Relaxed structures from a DFT study of CF2 adsorbed on bare Cu(100)

They can include metastable forms and reference structures, such as a clean host or a free molecule. Learned potentials proposed many of the starting structures, and made any amorphous part.

A slab (CCu64F2), relaxed in r2SCAN+rVV10 with the first 32 atoms held:
67
Lattice="10.07 0 0 0 10.07 0 0 0 22" pbc="T T F"
Cu 1.259 1.259 5
Cu 3.776 1.259 5
Cu 6.294 1.259 5
Cu 8.811 1.259 5
Cu 1.259 3.776 5
Cu 3.776 3.776 5
Cu 6.294 3.776 5
Cu 8.811 3.776 5
Cu 1.259 6.294 5
Cu 3.776 6.294 5
Cu 6.294 6.294 5
Cu 8.811 6.294 5
Cu 1.259 8.811 5
Cu 3.776 8.811 5
Cu 6.294 8.811 5
Cu 8.811 8.811 5
Cu 0 0 6.78
Cu 2.518 0 6.78
Cu 5.035 0 6.78
Cu 7.553 0 6.78
Cu 0 2.518 6.78
Cu 2.518 2.518 6.78
Cu 5.035 2.518 6.78
Cu 7.553 2.518 6.78
Cu 0 5.035 6.78
Cu 2.518 5.035 6.78
Cu 5.035 5.035 6.78
Cu 7.553 5.035 6.78
Cu 0 7.553 6.78
Cu 2.518 7.553 6.78
Cu 5.035 7.553 6.78
Cu 7.553 7.553 6.78
Cu 1.259 1.261 8.576
Cu 3.792 1.271 8.588
Cu 6.294 1.261 8.56
Cu 8.796 1.271 8.588
Cu 1.259 3.774 8.576
Cu 3.792 3.764 8.588
Cu 6.294 3.773 8.561
Cu 8.795 3.764 8.588
Cu 1.259 6.291 8.573
Cu 3.768 6.294 8.567
Cu 6.294 6.29 8.573
Cu 8.82 6.294 8.567
Cu 1.259 8.814 8.573
Cu 3.768 8.811 8.567
Cu 6.294 8.815 8.573
Cu 8.82 8.811 8.567
Cu 0.005 0.002 10.31
Cu 2.513 0.001 10.31
Cu 2.524 2.518 10.318
Cu 10.064 2.518 10.318
Cu 0.004 5.034 10.31
Cu 2.513 5.034 10.31
Cu 5.018 5.059 10.292
Cu 7.569 5.059 10.293
Cu 0.001 7.553 10.309
Cu 2.517 7.552 10.309
Cu 5.031 7.552 10.3
Cu 7.557 7.552 10.3
Cu 5.018 10.045 10.292
Cu 7.571 10.045 10.292
Cu 5.033 2.517 10.422
Cu 7.556 2.517 10.422
C 6.294 2.501 11.949
F 6.295 1.427 12.759
F 6.293 3.559 12.777

A slab (CCu64F2), relaxed in r2SCAN+rVV10 with the first 32 atoms held:
67
Lattice="10.07 0 0 0 10.07 0 0 0 22" pbc="T T F"
Cu 1.259 1.259 5
Cu 3.776 1.259 5
Cu 6.294 1.259 5
Cu 8.811 1.259 5
Cu 1.259 3.776 5
Cu 3.776 3.776 5
Cu 6.294 3.776 5
Cu 8.811 3.776 5
Cu 1.259 6.294 5
Cu 3.776 6.294 5
Cu 6.294 6.294 5
Cu 8.811 6.294 5
Cu 1.259 8.811 5
Cu 3.776 8.811 5
Cu 6.294 8.811 5
Cu 8.811 8.811 5
Cu 0 0 6.78
Cu 2.518 0 6.78
Cu 5.035 0 6.78
Cu 7.553 0 6.78
Cu 0 2.518 6.78
Cu 2.518 2.518 6.78
Cu 5.035 2.518 6.78
Cu 7.553 2.518 6.78
Cu 0 5.035 6.78
Cu 2.518 5.035 6.78
Cu 5.035 5.035 6.78
Cu 7.553 5.035 6.78
Cu 0 7.553 6.78
Cu 2.518 7.553 6.78
Cu 5.035 7.553 6.78
Cu 7.553 7.553 6.78
Cu 1.259 1.256 8.573
Cu 3.768 1.259 8.566
Cu 6.294 1.256 8.573
Cu 8.82 1.259 8.567
Cu 1.259 3.779 8.574
Cu 3.768 3.776 8.567
Cu 6.294 3.78 8.573
Cu 8.82 3.776 8.567
Cu 1.259 6.296 8.576
Cu 3.792 6.306 8.588
Cu 6.294 6.297 8.56
Cu 8.796 6.306 8.588
Cu 1.259 8.809 8.576
Cu 3.792 8.799 8.588
Cu 6.294 8.809 8.561
Cu 8.796 8.799 8.588
Cu 5.018 0.025 10.292
Cu 7.57 0.025 10.292
Cu 0.001 2.518 10.309
Cu 2.517 2.518 10.309
Cu 5.031 2.518 10.3
Cu 7.557 2.518 10.3
Cu 0.005 5.037 10.31
Cu 2.514 5.037 10.31
Cu 5.018 5.011 10.292
Cu 7.57 5.011 10.292
Cu 2.524 7.553 10.318
Cu 10.064 7.553 10.318
Cu 0.005 10.069 10.31
Cu 2.513 10.069 10.31
Cu 5.032 7.553 10.421
Cu 7.556 7.553 10.421
C 6.295 7.553 11.947
F 6.295 6.487 12.767
F 6.294 8.619 12.766

A slab (CCu64F2), relaxed in rev-vdW-DF2 with the first 32 atoms held:
67
Lattice="10.204 0 0 0 10.204 0 0 0 22.2926" pbc="T T F"
Cu 1.276 1.276 5.067
Cu 3.826 1.276 5.067
Cu 6.378 1.276 5.067
Cu 8.928 1.276 5.067
Cu 1.276 3.826 5.067
Cu 3.826 3.826 5.067
Cu 6.378 3.826 5.067
Cu 8.928 3.826 5.067
Cu 1.276 6.378 5.067
Cu 3.826 6.378 5.067
Cu 6.378 6.378 5.067
Cu 8.928 6.378 5.067
Cu 1.276 8.928 5.067
Cu 3.826 8.928 5.067
Cu 6.378 8.928 5.067
Cu 8.928 8.928 5.067
Cu 0 0 6.87
Cu 2.551 0 6.87
Cu 5.102 0 6.87
Cu 7.653 0 6.87
Cu 0 2.551 6.87
Cu 2.551 2.551 6.87
Cu 5.102 2.551 6.87
Cu 7.653 2.551 6.87
Cu 0 5.102 6.87
Cu 2.551 5.102 6.87
Cu 5.102 5.102 6.87
Cu 7.653 5.102 6.87
Cu 0 7.653 6.87
Cu 2.551 7.653 6.87
Cu 5.102 7.653 6.87
Cu 7.653 7.653 6.87
Cu 1.276 1.278 8.685
Cu 3.844 1.29 8.7
Cu 6.378 1.28 8.672
Cu 8.912 1.29 8.699
Cu 1.276 3.825 8.686
Cu 3.843 3.812 8.7
Cu 6.378 3.822 8.673
Cu 8.912 3.812 8.7
Cu 1.276 6.375 8.683
Cu 3.817 6.378 8.675
Cu 6.378 6.376 8.679
Cu 8.939 6.378 8.675
Cu 1.276 8.932 8.683
Cu 3.817 8.928 8.675
Cu 6.378 8.931 8.679
Cu 8.939 8.928 8.675
Cu 0.005 0.001 10.444
Cu 2.547 0.001 10.444
Cu 0.004 5.101 10.444
Cu 2.547 5.101 10.444
Cu 5.086 5.13 10.419
Cu 7.669 5.13 10.419
Cu 0.002 7.653 10.443
Cu 2.549 7.653 10.443
Cu 5.098 7.653 10.432
Cu 7.657 7.653 10.433
Cu 5.085 10.176 10.418
Cu 7.67 10.177 10.418
Cu 2.557 2.551 10.452
Cu 10.199 2.551 10.452
Cu 5.098 2.551 10.568
Cu 7.659 2.551 10.568
C 6.378 2.545 12.101
F 6.378 1.466 12.922
F 6.377 3.615 12.931

A slab (CCu64F2), relaxed in vdW-DF2 with the first 32 atoms held:
67
Lattice="10.6168 0 0 0 10.6168 0 0 0 23.1946" pbc="T T F"
Cu 1.327 1.327 5.271
Cu 3.981 1.327 5.271
Cu 6.636 1.327 5.271
Cu 9.289 1.327 5.271
Cu 1.327 3.981 5.271
Cu 3.981 3.981 5.271
Cu 6.636 3.981 5.271
Cu 9.289 3.981 5.271
Cu 1.327 6.636 5.271
Cu 3.981 6.636 5.271
Cu 6.636 6.636 5.271
Cu 9.289 6.636 5.271
Cu 1.327 9.289 5.271
Cu 3.981 9.289 5.271
Cu 6.636 9.289 5.271
Cu 9.289 9.289 5.271
Cu 0 0 7.148
Cu 2.655 0 7.148
Cu 5.308 0 7.148
Cu 7.963 0 7.148
Cu 0 2.655 7.148
Cu 2.655 2.655 7.148
Cu 5.308 2.655 7.148
Cu 7.963 2.655 7.148
Cu 0 5.308 7.148
Cu 2.655 5.308 7.148
Cu 5.308 5.308 7.148
Cu 7.963 5.308 7.148
Cu 0 7.963 7.148
Cu 2.655 7.963 7.148
Cu 5.308 7.963 7.148
Cu 7.963 7.963 7.148
Cu 1.328 1.328 9.032
Cu 6.636 1.337 9.028
Cu 1.327 3.981 9.032
Cu 6.636 3.971 9.028
Cu 1.327 6.633 9.03
Cu 3.965 6.638 9.018
Cu 6.636 6.634 9.023
Cu 9.306 6.638 9.018
Cu 1.327 9.293 9.03
Cu 3.965 9.287 9.018
Cu 6.636 9.291 9.023
Cu 9.306 9.287 9.018
Cu 4.005 1.348 9.056
Cu 9.267 1.348 9.056
Cu 4.005 3.961 9.056
Cu 9.267 3.961 9.056
Cu 5.286 5.354 10.817
Cu 7.985 5.354 10.817
Cu 5.301 7.963 10.841
Cu 7.97 7.963 10.841
Cu 5.285 10.571 10.816
Cu 7.987 10.571 10.816
Cu 0.004 2.654 10.865
Cu 2.651 2.654 10.864
Cu 0.007 5.31 10.856
Cu 2.647 5.31 10.857
Cu 0.004 7.963 10.855
Cu 2.651 7.963 10.855
Cu 0.007 10.616 10.856
Cu 2.647 10.616 10.856
Cu 5.262 2.654 11.03
Cu 8.01 2.654 11.03
C 6.636 2.653 12.548
F 6.636 1.555 13.386
F 6.635 3.74 13.399

A slab (Cu64), relaxed in rev-vdW-DF2 with the first 32 atoms held:
64
Lattice="10.204 0 0 0 10.204 0 0 0 22.2926" pbc="T T F"
Cu 1.276 1.276 5.067
Cu 3.826 1.276 5.067
Cu 6.378 1.276 5.067
Cu 8.928 1.276 5.067
Cu 1.276 3.826 5.067
Cu 3.826 3.826 5.067
Cu 6.378 3.826 5.067
Cu 8.928 3.826 5.067
Cu 1.276 6.378 5.067
Cu 3.826 6.378 5.067
Cu 6.378 6.378 5.067
Cu 8.928 6.378 5.067
Cu 1.276 8.928 5.067
Cu 3.826 8.928 5.067
Cu 6.378 8.928 5.067
Cu 8.928 8.928 5.067
Cu 0 0 6.87
Cu 2.551 0 6.87
Cu 5.102 0 6.87
Cu 7.653 0 6.87
Cu 0 2.551 6.87
Cu 2.551 2.551 6.87
Cu 5.102 2.551 6.87
Cu 7.653 2.551 6.87
Cu 0 5.102 6.87
Cu 2.551 5.102 6.87
Cu 5.102 5.102 6.87
Cu 7.653 5.102 6.87
Cu 0 7.653 6.87
Cu 2.551 7.653 6.87
Cu 5.102 7.653 6.87
Cu 7.653 7.653 6.87
Cu 1.276 1.276 8.689
Cu 3.826 1.276 8.689
Cu 6.378 1.276 8.689
Cu 8.928 1.276 8.689
Cu 1.276 3.826 8.689
Cu 3.826 3.826 8.689
Cu 6.378 3.826 8.689
Cu 8.929 3.826 8.688
Cu 1.276 6.378 8.689
Cu 3.827 6.377 8.689
Cu 6.378 6.378 8.689
Cu 8.929 6.379 8.688
Cu 1.276 8.928 8.689
Cu 3.826 8.928 8.689
Cu 6.378 8.929 8.688
Cu 8.928 8.929 8.689
Cu 0 0.002 10.449
Cu 2.551 0 10.448
Cu 5.103 0 10.449
Cu 7.653 0.001 10.449
Cu 7.652 2.552 10.45
Cu 0.001 5.104 10.449
Cu 2.552 5.101 10.448
Cu 5.103 5.102 10.449
Cu 7.654 5.103 10.447
Cu 0.001 7.654 10.45
Cu 2.553 7.653 10.448
Cu 5.103 7.653 10.447
Cu 7.654 7.654 10.449
Cu -0.001 2.552 10.45
Cu 2.551 2.551 10.451
Cu 5.102 2.551 10.451

A slab (Cu64), relaxed in vdW-DF2 with the first 32 atoms held:
64
Lattice="10.6168 0 0 0 10.6168 0 0 0 23.1946" pbc="T T F"
Cu 1.327 1.327 5.271
Cu 3.981 1.327 5.271
Cu 6.636 1.327 5.271
Cu 9.289 1.327 5.271
Cu 1.327 3.981 5.271
Cu 3.981 3.981 5.271
Cu 6.636 3.981 5.271
Cu 9.289 3.981 5.271
Cu 1.327 6.636 5.271
Cu 3.981 6.636 5.271
Cu 6.636 6.636 5.271
Cu 9.289 6.636 5.271
Cu 1.327 9.289 5.271
Cu 3.981 9.289 5.271
Cu 6.636 9.289 5.271
Cu 9.289 9.289 5.271
Cu 0 0 7.148
Cu 2.655 0 7.148
Cu 5.308 0 7.148
Cu 7.963 0 7.148
Cu 0 2.655 7.148
Cu 2.655 2.655 7.148
Cu 5.308 2.655 7.148
Cu 7.963 2.655 7.148
Cu 0 5.308 7.148
Cu 2.655 5.308 7.148
Cu 5.308 5.308 7.148
Cu 7.963 5.308 7.148
Cu 0 7.963 7.148
Cu 2.655 7.963 7.148
Cu 5.308 7.963 7.148
Cu 7.963 7.963 7.148
Cu 1.327 1.327 9.034
Cu 3.981 1.327 9.035
Cu 6.636 1.327 9.034
Cu 9.289 1.327 9.035
Cu 1.327 3.981 9.035
Cu 3.981 3.981 9.035
Cu 6.636 3.981 9.035
Cu 9.29 3.981 9.034
Cu 1.327 6.636 9.034
Cu 3.982 6.635 9.035
Cu 6.636 6.636 9.034
Cu 9.29 6.637 9.034
Cu 1.327 9.289 9.035
Cu 3.981 9.29 9.035
Cu 6.636 9.29 9.034
Cu 9.29 9.29 9.035
Cu 0 0.002 10.856
Cu 2.654 0 10.855
Cu 5.309 0 10.856
Cu 7.963 0 10.856
Cu -0.001 2.655 10.857
Cu 2.654 2.654 10.858
Cu 5.308 2.654 10.858
Cu 7.962 2.655 10.857
Cu 0.001 5.31 10.856
Cu 2.655 5.308 10.855
Cu 5.309 5.308 10.856
Cu 7.963 5.309 10.854
Cu 0.001 7.963 10.857
Cu 2.656 7.962 10.854
Cu 5.31 7.963 10.854
Cu 7.963 7.963 10.856
